Relaxed structures from a DFT study of an O vacancy holding one H in amorphous In-Ga-Zn oxide (In:Ga:Zn = 1:3:2)

They can include metastable forms and reference structures, such as a clean host or a free molecule. Learned potentials proposed many of the starting structures, and made any amorphous part.

A periodic cell (Ga36HIn12O95Zn24, charge +1), relaxed in r2SCAN:
168
Lattice="12.8426 0 0 0 12.8426 0 0 0 12.8426" pbc="T T T"
O 4.019 8.547 0.191
Ga 10.095 12.081 0.243
O 7.09 1.308 0.31
In 2.248 3.053 0.279
Zn 10.07 7.812 0.293
Ga 5.908 2.745 0.362
Zn 12.039 3.084 0.423
In 3.494 6.442 0.431
O 6.328 9.844 0.375
In 8.841 2.577 0.51
Zn 0.154 5.993 0.642
O 7.212 4.014 0.708
O 0.642 12.085 0.723
O 10.392 3.883 0.815
Ga 7.086 12.471 1.138
O 11.248 6.605 1.198
O 1.662 7.028 1.184
O 9.671 9.431 1.249
In 4.349 10.411 1.2
In 7.201 6.074 1.295
O 2.224 1.202 1.351
O 4.41 2.826 1.388
O 0.692 4.117 1.389
Zn 1.042 8.736 1.574
O 5.305 12.354 1.632
Zn 7.754 9.467 1.688
O 10.719 11.994 1.952
Ga 10.44 5.242 2.108
Zn 4.049 0.996 2.177
O 4.17 5.671 2.251
O 6.877 7.817 2.33
O 2.441 10.26 2.373
Ga 0.935 11.375 2.405
O 9.016 1.629 2.518
O 11.885 1.945 2.487
O 12.603 9.911 2.486
Ga 10.794 10.136 2.471
O 7.732 11.454 2.575
O 8.715 5.545 2.65
Zn 1.021 1.78 2.895
H 11.621 2.777 2.939
Zn 5.084 4.006 2.933
Ga 10.571 0.697 2.969
O 4.992 9.797 3.239
Zn 0.5 4.533 3.324
O 6.299 2.437 3.468
Zn 5.923 11.46 3.508
O 11.372 4.775 3.61
O 0.952 12.714 3.645
Ga 3.216 6.087 3.748
O 1.399 6.243 3.864
Zn 5.805 7.968 3.867
O 2.72 1.963 3.963
Ga 8.111 2.308 3.97
O 4.323 12.741 4.045
O 10.026 9.974 4.125
O 6.285 5.331 4.215
Zn 8.834 11.576 4.313
Ga 8.119 5.315 4.397
In 3.265 9.712 4.418
O 10.283 0.064 4.62
Ga 2.506 0.184 4.643
O 3.787 4.479 4.607
O 3.92 7.563 4.686
O 8.846 3.692 4.894
In 5.69 1.139 5.016
Ga 0.747 7.444 5.104
O 11.759 7.463 5.069
O 1.353 9.168 5.116
O 7.073 11.64 5.19
Zn 10.9 5.706 5.266
Zn 0.164 3.443 5.428
Ga 10.838 8.99 5.43
Ga 3.044 2.971 5.484
O 9.05 6.439 5.521
O 6.856 8.531 5.477
O 7.714 1.41 5.622
O 2.385 11.378 5.587
Ga 5.417 4.638 5.737
Ga 6.377 10.177 6.131
O 4.854 2.771 6.186
O 4.564 10.344 6.158
Zn 11.165 0.318 6.335
Ga 0.805 10.662 6.327
O 2.759 0.842 6.449
Ga 8.228 7.78 6.467
O 11.927 9.975 6.548
Zn 3.43 7.182 6.614
O 12.095 2.072 6.697
O 1.719 3.229 6.713
O 1.477 6.798 6.689
Zn 8.136 3.082 6.787
O 6.943 4.604 6.836
O 12.049 4.866 6.768
O 9.599 8.936 6.819
Ga 3.822 11.975 6.84
O 5.378 0.211 6.965
O 4.494 5.606 7.047
O 0.156 12.439 7.055
Ga 1.136 1.444 7.28
In 7.673 12.764 7.297
O 9.7 12.378 7.364
Zn 10.142 10.591 7.699
O 7.197 10.668 7.712
Ga 11.37 3.414 7.802
Ga 5.229 1.832 7.914
Ga 0.469 5.796 7.855
O 9.554 3.477 8.082
O 7.436 7.561 8.139
O 1.225 9.985 8.081
O 3.858 8.218 8.194
O 7.066 1.865 8.254
Zn 12.465 8.873 8.258
Zn 3.462 4.634 8.424
In 6.332 5.823 8.358
Ga 2.944 9.769 8.623
O 3.469 11.541 8.572
O 12.318 7.065 8.836
O 4.061 2.858 8.885
O 1.123 1.257 9.095
O 1.737 5.162 9.055
O 11.49 10.354 9.233
In 0.027 12.162 9.193
In 7.002 9.302 9.264
O 12.094 3.682 9.43
O 4.704 5.747 9.695
Ga 9.096 4.109 9.752
O 11.469 0.869 9.905
Ga 4.177 7.588 9.942
O 5.223 0.694 9.992
O 7.457 5.074 10.031
O 8.408 0.128 10.151
Ga 12.823 2.21 10.222
Zn 7.054 1.625 10.258
O 10.015 5.592 10.327
O 8.77 9.983 10.293
O 3.511 9.606 10.369
Ga 11.58 6.536 10.471
O 6.241 10.884 10.466
In 4.338 11.65 10.542
Ga 4.168 2.096 10.559
O 5.913 8.045 10.554
Ga 9.88 1.101 10.717
Ga 10.534 9.743 10.701
Ga 1.755 5.619 10.833
O 8.839 2.678 10.902
Zn 8.461 6.471 11.034
O 2.743 7.171 11.047
Ga 7.852 11.451 11.013
O 1.037 11.952 10.995
Zn 5.727 5.004 11.209
O 10.807 8.046 11.263
O 5.579 3.048 11.383
O 0.069 5.83 11.507
O 2.894 1.565 11.68
Zn 2.434 8.999 11.839
O 0.38 2.409 11.991
O 11.102 11.021 11.952
O 2.855 4.72 12.055
Ga 0.111 10.944 12.223
Ga 5.859 8.267 12.421
O 3.448 11.642 12.448
Ga 2.07 0.077 12.55
O 0.716 9.285 12.51
O 10.181 1.014 12.573
O 8.174 7.292 12.646
O 5.59 6.336 12.663
O 8.314 11.715 12.762

A periodic cell (Ga36HIn12O95Zn24, charge +1), relaxed in HSE06:
168
Lattice="12.8426 0 0 0 12.8426 0 0 0 12.8426" pbc="T T T"
In 2.221 3.06 0.246
O 3.989 8.558 0.196
Ga 10.073 12.08 0.247
Zn 10.099 7.81 0.302
O 7.089 1.326 0.35
Ga 5.912 2.766 0.367
Zn 12.034 3.072 0.445
In 3.487 6.445 0.447
O 6.306 9.823 0.387
In 8.832 2.583 0.53
Zn 0.157 5.991 0.629
O 7.216 4.032 0.704
O 0.664 12.096 0.718
O 10.38 3.876 0.822
O 11.255 6.588 1.208
O 1.657 7.041 1.162
In 4.34 10.419 1.205
Ga 7.067 12.48 1.151
O 2.225 1.229 1.329
In 7.225 6.092 1.284
O 9.681 9.432 1.254
O 4.418 2.843 1.388
O 0.687 4.115 1.376
Zn 1.048 8.755 1.555
O 5.287 12.355 1.629
Zn 7.757 9.456 1.675
O 10.702 12.001 1.95
Ga 10.435 5.234 2.113
Zn 4.048 1.02 2.165
O 4.16 5.694 2.261
O 6.9 7.808 2.348
O 2.444 10.266 2.372
Ga 0.947 11.385 2.397
O 9.013 1.643 2.528
O 11.88 1.94 2.486
O 12.608 9.936 2.471
Ga 10.802 10.147 2.467
O 7.711 11.468 2.583
O 8.71 5.536 2.655
Zn 1.039 1.786 2.899
H 11.634 2.765 2.949
Zn 5.066 4.022 2.935
Ga 10.56 0.704 2.964
O 4.975 9.796 3.24
Zn 0.492 4.545 3.311
O 6.285 2.446 3.467
Zn 5.916 11.452 3.524
O 11.362 4.78 3.616
O 0.984 12.722 3.632
Ga 3.21 6.101 3.756
O 1.398 6.256 3.857
Zn 5.805 7.978 3.866
O 2.769 1.95 3.959
Ga 8.089 2.308 3.966
O 10.048 9.975 4.121
O 4.342 12.727 4.061
O 6.284 5.327 4.241
Zn 8.839 11.563 4.307
Ga 8.116 5.312 4.396
In 3.259 9.71 4.42
O 10.28 0.067 4.61
Ga 2.524 0.179 4.644
O 3.779 4.497 4.614
O 3.91 7.572 4.691
O 8.818 3.684 4.897
In 5.655 1.171 5.004
Ga 0.748 7.444 5.105
O 11.762 7.469 5.079
O 1.352 9.166 5.112
O 7.09 11.602 5.21
Zn 10.903 5.715 5.273
Zn 0.157 3.408 5.413
Ga 10.844 8.995 5.432
Ga 3.025 2.991 5.46
O 9.037 6.425 5.536
O 6.847 8.517 5.493
O 7.678 1.397 5.597
O 2.381 11.37 5.58
Ga 5.411 4.645 5.751
Ga 6.362 10.155 6.144
O 4.556 10.348 6.147
O 4.832 2.781 6.177
Zn 11.147 0.317 6.334
Ga 0.811 10.656 6.336
O 2.747 0.816 6.449
Ga 8.23 7.779 6.47
Zn 3.429 7.175 6.622
O 11.933 9.969 6.555
O 12.089 2.06 6.701
O 1.716 3.2 6.702
O 1.477 6.787 6.68
Zn 8.14 3.073 6.784
O 12.057 4.86 6.767
O 9.593 8.944 6.805
Ga 3.82 11.976 6.836
O 5.364 0.225 6.945
O 6.913 4.566 6.874
O 4.498 5.606 7.06
O 0.148 12.426 7.074
In 7.65 12.731 7.227
Ga 1.134 1.429 7.276
O 9.67 12.362 7.34
Zn 10.161 10.591 7.701
O 7.154 10.659 7.728
Ga 11.375 3.413 7.794
Ga 5.243 1.853 7.876
Ga 0.477 5.789 7.851
O 9.561 3.476 8.076
O 7.434 7.56 8.141
O 1.248 9.967 8.069
O 7.069 1.816 8.232
O 3.865 8.225 8.194
Zn 12.484 8.878 8.269
Zn 3.484 4.618 8.448
In 6.347 5.822 8.365
Ga 2.959 9.775 8.623
O 3.504 11.535 8.572
O 12.33 7.063 8.828
O 4.093 2.833 8.895
O 1.106 1.257 9.087
O 1.751 5.165 9.052
O 11.496 10.359 9.241
In 0.009 12.187 9.203
In 7.013 9.296 9.273
O 12.108 3.68 9.41
Ga 9.101 4.105 9.743
O 4.726 5.751 9.692
O 11.466 0.877 9.921
Ga 4.181 7.584 9.926
O 7.472 5.082 10.031
O 5.254 0.671 10.071
O 8.439 0.102 10.185
Zn 7.079 1.569 10.223
Ga 12.822 2.218 10.216
O 10.034 5.581 10.307
O 8.775 9.969 10.302
O 3.509 9.616 10.367
Ga 11.586 6.539 10.456
O 6.254 10.862 10.482
In 4.362 11.632 10.546
Ga 4.199 2.082 10.575
O 5.901 8.057 10.552
Ga 9.884 1.105 10.737
Ga 10.541 9.744 10.707
Ga 1.758 5.633 10.827
O 8.835 2.67 10.881
Zn 8.496 6.454 11.039
O 2.752 7.176 11.025
Ga 7.859 11.433 11.026
O 1.018 11.967 10.99
Zn 5.74 5.02 11.217
O 10.815 8.046 11.252
O 5.555 3.076 11.408
O 0.075 5.848 11.49
O 2.876 1.582 11.655
Zn 2.42 8.989 11.819
O 0.364 2.428 11.98
O 11.093 11.028 11.959
O 2.835 4.746 12.073
Ga 0.105 10.968 12.225
Ga 5.799 8.282 12.41
O 3.457 11.654 12.438
Ga 2.084 0.086 12.535
O 0.711 9.312 12.499
O 10.16 1.015 12.589
O 5.589 6.363 12.675
O 8.232 7.249 12.66
O 8.293 11.715 12.778
